Relaxed structures from a DFT study of the step SiH2(g) → SiH2* (at neighbouring atoms of two dimers in one row (bare Ge and bare Ge)) on clean Si(001)-2×1

They can include metastable forms, forms that only their symmetry keeps from distorting, and reference structures, such as a clean host or a free molecule. Many lattices were held, and may come from another functional. Learned potentials proposed many of the starting structures, and made any amorphous part.

A slab (2 Ge, 34 H and 111 Si atoms), relaxed in r2SCAN+rVV10 with the first 64 atoms held:
147
Lattice="15.3748 0 0 0 15.3748 0 0 0 22" pbc="T T F"
H 1.922 0.789 4.75
H 5.766 0.789 4.75
H 9.609 0.789 4.75
H 13.453 0.789 4.75
H 1.922 3.055 4.75
H 5.766 3.055 4.75
H 9.609 3.055 4.75
H 13.453 3.055 4.75
H 1.922 4.633 4.75
H 5.766 4.633 4.75
H 9.609 4.633 4.75
H 13.453 4.633 4.75
H 1.922 6.899 4.75
H 5.766 6.899 4.75
H 9.609 6.899 4.75
H 13.453 6.899 4.75
H 1.922 8.476 4.75
H 5.766 8.476 4.75
H 9.609 8.476 4.75
H 13.453 8.476 4.75
H 1.922 10.742 4.75
H 5.766 10.742 4.75
H 9.609 10.742 4.75
H 13.453 10.742 4.75
H 1.922 12.32 4.75
H 5.766 12.32 4.75
H 9.609 12.32 4.75
H 13.453 12.32 4.75
H 1.922 14.586 4.75
H 5.766 14.586 4.75
H 9.609 14.586 4.75
H 13.453 14.586 4.75
Si 1.922 1.922 5.718
Si 5.766 1.922 5.718
Si 9.609 1.922 5.718
Si 13.453 1.922 5.718
Si 1.922 5.766 5.718
Si 5.766 5.766 5.718
Si 9.609 5.766 5.718
Si 13.453 5.766 5.718
Si 1.922 9.609 5.718
Si 5.766 9.609 5.718
Si 9.609 9.609 5.718
Si 13.453 9.609 5.718
Si 1.922 13.453 5.718
Si 5.766 13.453 5.718
Si 9.609 13.453 5.718
Si 13.453 13.453 5.718
Si 0 1.922 7.077
Si 3.844 1.922 7.077
Si 7.687 1.922 7.077
Si 11.531 1.922 7.077
Si 0 5.766 7.077
Si 3.844 5.766 7.077
Si 7.687 5.766 7.077
Si 11.531 5.766 7.077
Si 0 9.609 7.077
Si 3.844 9.609 7.077
Si 7.687 9.609 7.077
Si 11.531 9.609 7.077
Si 0 13.453 7.077
Si 3.844 13.453 7.077
Si 7.687 13.453 7.077
Si 11.531 13.453 7.077
Si 3.901 0 8.431
Si 15.35 0.001 8.433
Si 3.864 3.847 8.444
Si 7.627 3.847 8.444
Si 15.303 3.845 8.433
Si 3.904 7.679 8.419
Si 7.679 7.685 8.436
Si 11.61 7.676 8.42
Si 15.368 7.684 8.43
Si 3.858 11.537 8.423
Si 7.633 11.533 8.425
Si 11.573 11.545 8.414
Si 15.322 11.534 8.425
Si 7.667 15.367 8.443
Si 11.57 15.366 8.449
Si 11.524 3.849 8.453
Si 9.611 11.543 9.649
Si 1.944 0.004 9.686
Si 1.885 3.845 9.688
Si 9.559 3.87 9.743
Si 9.665 7.64 9.677
Si 1.96 7.684 9.687
Si 1.898 11.53 9.687
Si 9.616 15.348 9.74
Si 5.786 0.008 9.893
Si 13.47 0.007 9.89
Si 5.744 3.86 9.91
Si 13.414 3.851 9.892
Si 5.78 7.662 9.866
Si 13.494 7.677 9.877
Si 5.734 11.542 9.866
Si 13.44 11.537 9.875
Si 9.703 9.609 10.89
Si 1.911 1.923 11.014
Si 9.587 1.916 11.034
Si 1.916 5.765 11.018
Si 1.941 9.607 11.011
Si 1.911 13.455 11.005
Si 9.562 5.788 11.111
Si 9.568 13.391 11.075
Si 5.739 9.6 11.215
Si 5.755 1.928 11.305
Si 13.439 1.928 11.3
Si 5.782 5.781 11.341
Si 13.434 5.77 11.306
Si 13.491 9.61 11.257
Si 5.733 13.453 11.294
Si 13.457 13.456 11.29
Si 7.846 9.58 12.229
Si 3.724 1.822 12.549
Si 11.405 1.856 12.547
Si 0.094 2.031 12.55
Si 0.094 5.661 12.548
Si 3.76 9.499 12.547
Si 11.477 9.466 12.487
Si 0.122 9.71 12.532
Si 0.105 13.346 12.547
Si 3.714 13.567 12.545
Si 7.77 2.057 12.573
Si 3.732 5.877 12.551
Si 11.423 5.919 12.592
Si 7.72 13.387 12.607
Si 11.437 13.56 12.568
Si 7.782 5.775 12.667
Si 0.982 0.005 13.282
Si 8.653 0.037 13.314
Si 2.844 3.853 13.288
Si 10.532 3.897 13.292
Si 0.992 7.682 13.282
Si 2.859 11.525 13.271
Si 10.701 11.483 13.271
Ge 8.478 7.859 13.78
Ge 8.341 11.347 13.788
Si 3.206 0.006 14.009
Si 10.881 0.021 13.976
Si 0.618 3.847 14.004
Si 8.317 3.876 13.999
Si 3.218 7.69 14.007
Si 10.958 7.751 14.05
Si 0.634 11.523 13.995
H 6.138 9.642 15.24
Si 7.626 9.561 15.316
H 8.033 9.647 16.746

A slab (2 Ge, 34 H and 111 Si atoms), relaxed in rev-vdW-DF2 with the first 64 atoms held:
147
Lattice="15.3748 0 0 0 15.3748 0 0 0 22" pbc="T T F"
H 1.922 0.789 4.75
H 5.766 0.789 4.75
H 9.609 0.789 4.75
H 13.453 0.789 4.75
H 1.922 3.055 4.75
H 5.766 3.055 4.75
H 9.609 3.055 4.75
H 13.453 3.055 4.75
H 1.922 4.633 4.75
H 5.766 4.633 4.75
H 9.609 4.633 4.75
H 13.453 4.633 4.75
H 1.922 6.899 4.75
H 5.766 6.899 4.75
H 9.609 6.899 4.75
H 13.453 6.899 4.75
H 1.922 8.476 4.75
H 5.766 8.476 4.75
H 9.609 8.476 4.75
H 13.453 8.476 4.75
H 1.922 10.742 4.75
H 5.766 10.742 4.75
H 9.609 10.742 4.75
H 13.453 10.742 4.75
H 1.922 12.32 4.75
H 5.766 12.32 4.75
H 9.609 12.32 4.75
H 13.453 12.32 4.75
H 1.922 14.586 4.75
H 5.766 14.586 4.75
H 9.609 14.586 4.75
H 13.453 14.586 4.75
Si 1.922 1.922 5.718
Si 5.766 1.922 5.718
Si 9.609 1.922 5.718
Si 13.453 1.922 5.718
Si 1.922 5.766 5.718
Si 5.766 5.766 5.718
Si 9.609 5.766 5.718
Si 13.453 5.766 5.718
Si 1.922 9.609 5.718
Si 5.766 9.609 5.718
Si 9.609 9.609 5.718
Si 13.453 9.609 5.718
Si 1.922 13.453 5.718
Si 5.766 13.453 5.718
Si 9.609 13.453 5.718
Si 13.453 13.453 5.718
Si 0 1.922 7.077
Si 3.844 1.922 7.077
Si 7.687 1.922 7.077
Si 11.531 1.922 7.077
Si 0 5.766 7.077
Si 3.844 5.766 7.077
Si 7.687 5.766 7.077
Si 11.531 5.766 7.077
Si 0 9.609 7.077
Si 3.844 9.609 7.077
Si 7.687 9.609 7.077
Si 11.531 9.609 7.077
Si 0 13.453 7.077
Si 3.844 13.453 7.077
Si 7.687 13.453 7.077
Si 11.531 13.453 7.077
Si 3.9 0 8.443
Si 15.349 0.001 8.444
Si 15.303 3.845 8.445
Si 3.904 7.679 8.432
Si 7.68 7.685 8.447
Si 11.612 7.675 8.431
Si 15.369 7.685 8.442
Si 3.858 11.537 8.435
Si 7.633 11.533 8.439
Si 11.574 11.545 8.424
Si 15.322 11.534 8.438
Si 3.862 3.847 8.455
Si 7.627 3.847 8.456
Si 11.522 3.849 8.464
Si 7.668 15.367 8.454
Si 11.57 15.366 8.461
Si 1.942 0.004 9.711
Si 1.885 3.845 9.713
Si 9.666 7.636 9.697
Si 1.959 7.684 9.713
Si 1.899 11.529 9.713
Si 9.614 11.544 9.674
Si 9.56 3.871 9.769
Si 9.616 15.348 9.765
Si 5.787 0.009 9.91
Si 13.471 0.008 9.909
Si 5.741 3.86 9.927
Si 13.412 3.851 9.911
Si 5.782 7.66 9.885
Si 13.496 7.676 9.897
Si 5.733 11.54 9.885
Si 13.439 11.538 9.895
Si 9.709 9.605 10.922
Si 1.943 9.607 11.05
Si 1.91 13.455 11.041
Si 1.911 1.923 11.051
Si 9.589 1.916 11.07
Si 1.914 5.766 11.054
Si 9.56 5.789 11.147
Si 9.567 13.39 11.111
Si 5.738 9.599 11.243
Si 5.754 1.929 11.329
Si 13.44 1.929 11.326
Si 13.432 5.769 11.333
Si 13.49 9.61 11.284
Si 5.73 13.454 11.317
Si 13.456 13.457 11.317
Si 5.781 5.78 11.367
Si 7.847 9.577 12.268
Si 11.48 9.45 12.53
Si 3.73 1.813 12.593
Si 11.412 1.846 12.592
Si 0.089 2.04 12.594
Si 7.764 2.069 12.614
Si 0.088 5.652 12.592
Si 3.737 5.888 12.594
Si 11.427 5.928 12.635
Si 3.766 9.49 12.594
Si 0.117 9.719 12.576
Si 0.099 13.337 12.591
Si 7.712 13.393 12.647
Si 3.719 13.578 12.589
Si 11.44 13.573 12.612
Si 7.776 5.763 12.709
Si 0.983 0.004 13.328
Si 2.843 3.853 13.331
Si 10.527 3.895 13.336
Si 0.993 7.683 13.328
Si 2.858 11.526 13.317
Si 10.707 11.483 13.321
Si 8.661 0.046 13.356
Ge 8.485 7.852 13.834
Ge 8.331 11.347 13.848
Si 3.223 0.007 14.097
Si 10.904 0.024 14.072
Si 0.601 3.847 14.092
Si 8.298 3.875 14.089
Si 3.235 7.69 14.097
Si 10.987 7.748 14.143
Si 0.617 11.523 14.082
H 6.098 9.635 15.295
Si 7.598 9.551 15.385
H 7.992 9.645 16.832

A slab (2 Ge, 34 H and 111 Si atoms), relaxed in PBEsol with the first 64 atoms held:
147
Lattice="15.3748 0 0 0 15.3748 0 0 0 22" pbc="T T F"
H 1.922 0.789 4.75
H 5.766 0.789 4.75
H 9.609 0.789 4.75
H 13.453 0.789 4.75
H 1.922 3.055 4.75
H 5.766 3.055 4.75
H 9.609 3.055 4.75
H 13.453 3.055 4.75
H 1.922 4.633 4.75
H 5.766 4.633 4.75
H 9.609 4.633 4.75
H 13.453 4.633 4.75
H 1.922 6.899 4.75
H 5.766 6.899 4.75
H 9.609 6.899 4.75
H 13.453 6.899 4.75
H 1.922 8.476 4.75
H 5.766 8.476 4.75
H 9.609 8.476 4.75
H 13.453 8.476 4.75
H 1.922 10.742 4.75
H 5.766 10.742 4.75
H 9.609 10.742 4.75
H 13.453 10.742 4.75
H 1.922 12.32 4.75
H 5.766 12.32 4.75
H 9.609 12.32 4.75
H 13.453 12.32 4.75
H 1.922 14.586 4.75
H 5.766 14.586 4.75
H 9.609 14.586 4.75
H 13.453 14.586 4.75
Si 1.922 1.922 5.718
Si 5.766 1.922 5.718
Si 9.609 1.922 5.718
Si 13.453 1.922 5.718
Si 1.922 5.766 5.718
Si 5.766 5.766 5.718
Si 9.609 5.766 5.718
Si 13.453 5.766 5.718
Si 1.922 9.609 5.718
Si 5.766 9.609 5.718
Si 9.609 9.609 5.718
Si 13.453 9.609 5.718
Si 1.922 13.453 5.718
Si 5.766 13.453 5.718
Si 9.609 13.453 5.718
Si 13.453 13.453 5.718
Si 0 1.922 7.077
Si 3.844 1.922 7.077
Si 7.687 1.922 7.077
Si 11.531 1.922 7.077
Si 0 5.766 7.077
Si 3.844 5.766 7.077
Si 7.687 5.766 7.077
Si 11.531 5.766 7.077
Si 0 9.609 7.077
Si 3.844 9.609 7.077
Si 7.687 9.609 7.077
Si 11.531 9.609 7.077
Si 0 13.453 7.077
Si 3.844 13.453 7.077
Si 7.687 13.453 7.077
Si 11.531 13.453 7.077
Si 3.906 0 8.431
Si 15.349 0.001 8.431
Si 3.864 3.848 8.443
Si 7.623 3.848 8.444
Si 15.298 3.845 8.432
Si 3.909 7.678 8.418
Si 7.681 7.685 8.436
Si 11.617 7.676 8.42
Si 15.369 7.685 8.429
Si 3.858 11.537 8.422
Si 7.628 11.533 8.425
Si 11.576 11.545 8.412
Si 15.317 11.534 8.425
Si 7.669 15.367 8.442
Si 11.573 15.366 8.45
Si 11.522 3.849 8.452
Si 9.61 11.545 9.645
Si 1.945 0.005 9.683
Si 1.884 3.846 9.686
Si 9.557 3.869 9.745
Si 9.668 7.631 9.674
Si 1.962 7.684 9.686
Si 1.896 11.529 9.686
Si 9.617 15.341 9.742
Si 5.791 0.008 9.89
Si 13.474 0.008 9.889
Si 5.741 3.862 9.91
Si 13.41 3.853 9.891
Si 5.785 7.658 9.865
Si 13.499 7.676 9.879
Si 5.731 11.542 9.865
Si 13.437 11.538 9.877
Si 9.712 9.606 10.882
Si 1.912 1.924 11.016
Si 9.588 1.913 11.035
Si 1.916 5.766 11.02
Si 1.941 9.607 11.015
Si 1.909 13.455 11.005
Si 9.563 5.784 11.119
Si 9.567 13.384 11.082
Si 5.732 9.597 11.207
Si 5.755 1.928 11.296
Si 13.441 1.929 11.293
Si 5.785 5.781 11.34
Si 13.435 5.77 11.304
Si 13.492 9.61 11.254
Si 5.73 13.455 11.287
Si 13.455 13.458 11.287
Si 7.843 9.577 12.214
Si 3.729 1.807 12.545
Si 11.411 1.841 12.542
Si 0.091 2.05 12.547
Si 0.093 5.644 12.546
Si 3.736 5.897 12.548
Si 11.477 9.45 12.481
Si 3.761 9.483 12.546
Si 0.12 9.727 12.532
Si 0.101 13.331 12.543
Si 3.716 13.588 12.541
Si 7.766 2.077 12.565
Si 11.43 5.935 12.595
Si 7.714 13.387 12.603
Si 11.44 13.587 12.568
Si 7.782 5.76 12.671
Si 0.995 0.006 13.231
Si 2.833 3.855 13.236
Si 10.518 3.899 13.238
Si 1.006 7.682 13.237
Si 2.846 11.528 13.219
Si 10.692 11.49 13.216
Si 8.675 0.048 13.259
Ge 8.497 7.851 13.758
Ge 8.346 11.346 13.773
Si 3.203 0.009 14.031
Si 10.886 0.029 14.01
Si 0.623 3.847 14.027
Si 8.32 3.872 14.022
Si 3.218 7.692 14.033
Si 0.638 11.525 14.017
Si 10.961 7.754 14.072
H 6.143 9.632 15.203
Si 7.646 9.555 15.295
H 8.036 9.648 16.746
